Relaxed surfaces of ClZn2Se3HgH (P21/m)

Miller indices refer to the conventional cell with roughly a = 4.0 Å, b = 4.0 Å, c = 22.6 Å, beta = 90.5°. A slab's termination, or an adsorbate's site, needn't be the most stable one. Unless it was free, the lattice is the bulk crystal's, which may come from another functional.

A (001) slab (2 Cl, 2 H, 2 Hg, 6 Se and 4 Zn atoms), relaxed in r2SCAN+rVV10:
16
Lattice="4.0083 0 0 0 4.0661 0 0 0 34.4053" pbc="T T F"
H 3.339 1.017 6.911
Se 0.686 1.017 7.481
Zn 0.483 3.05 8.88
Se 2.495 3.05 10.263
Hg 2.527 1.017 11.947
Se 0.513 1.017 13.66
Zn 0.502 3.05 14.989
Cl 2.506 3.05 16.179
Cl 0.503 1.017 18.227
Zn 2.508 1.017 19.416
Se 2.496 3.05 20.745
Hg 0.483 3.05 22.458
Se 0.514 1.017 24.143
Zn 2.527 1.017 25.525
Se 2.323 3.05 26.924
H 3.678 3.05 27.495

A (001) slab (2 Cl, 2 H, 2 Hg, 6 Se and 4 Zn atoms), relaxed in r2SCAN+rVV10:
16
Lattice="4.0083 0 0 0 4.0661 0 0 0 34.2055" pbc="T T F"
Cl 1.088 1.017 6.897
Zn 3.093 1.017 8.111
Se 3.086 3.05 9.44
Hg 1.078 3.05 11.154
Se 1.083 1.017 12.838
Zn 3.093 1.017 14.217
Se 2.91 3.05 15.613
H 0.272 3.05 16.151
H 3.237 1.017 18.054
Se 0.599 1.017 18.592
Zn 0.416 3.05 19.988
Se 2.426 3.05 21.368
Hg 2.431 1.017 23.052
Se 0.423 1.017 24.765
Zn 0.416 3.05 26.095
Cl 2.421 3.05 27.308

A (001) slab (4 Cl, 4 H, 4 Hg, 12 Se and 8 Zn atoms), relaxed in r2SCAN+rVV10 with the first 16 atoms held:
32
Lattice="4.0083 0 0 0 4.0661 0 0 0 56.5062" pbc="T T F"
Cl 0.503 1.017 18.22
Zn 2.507 1.017 19.405
Se 2.504 3.05 20.739
Hg 0.497 3.05 22.416
Se 0.509 1.017 24.061
Zn 2.52 1.017 25.442
Se 2.359 3.05 26.835
H 3.741 3.05 27.335
H 2.778 1.017 29.171
Se 0.151 1.017 29.671
Zn 3.998 3.05 31.064
Se 2.001 3.05 32.445
Hg 2.013 1.017 34.09
Se 0.006 1.017 35.767
Zn 0.003 3.05 37.101
Cl 2.007 3.05 38.286
H 3.339 1.017 6.911
Se 0.686 1.017 7.481
Zn 0.483 3.05 8.88
Se 2.495 3.05 10.263
Hg 2.527 1.017 11.947
Se 0.513 1.017 13.66
Zn 0.502 3.05 14.989
Cl 2.506 3.05 16.179
Cl 0.004 1.017 40.328
Zn 2.008 1.017 41.517
Se 1.996 3.05 42.846
Hg 3.992 3.05 44.559
Se 0.015 1.017 46.244
Zn 2.027 1.017 47.626
Se 1.824 3.05 49.025
H 3.179 3.05 49.596
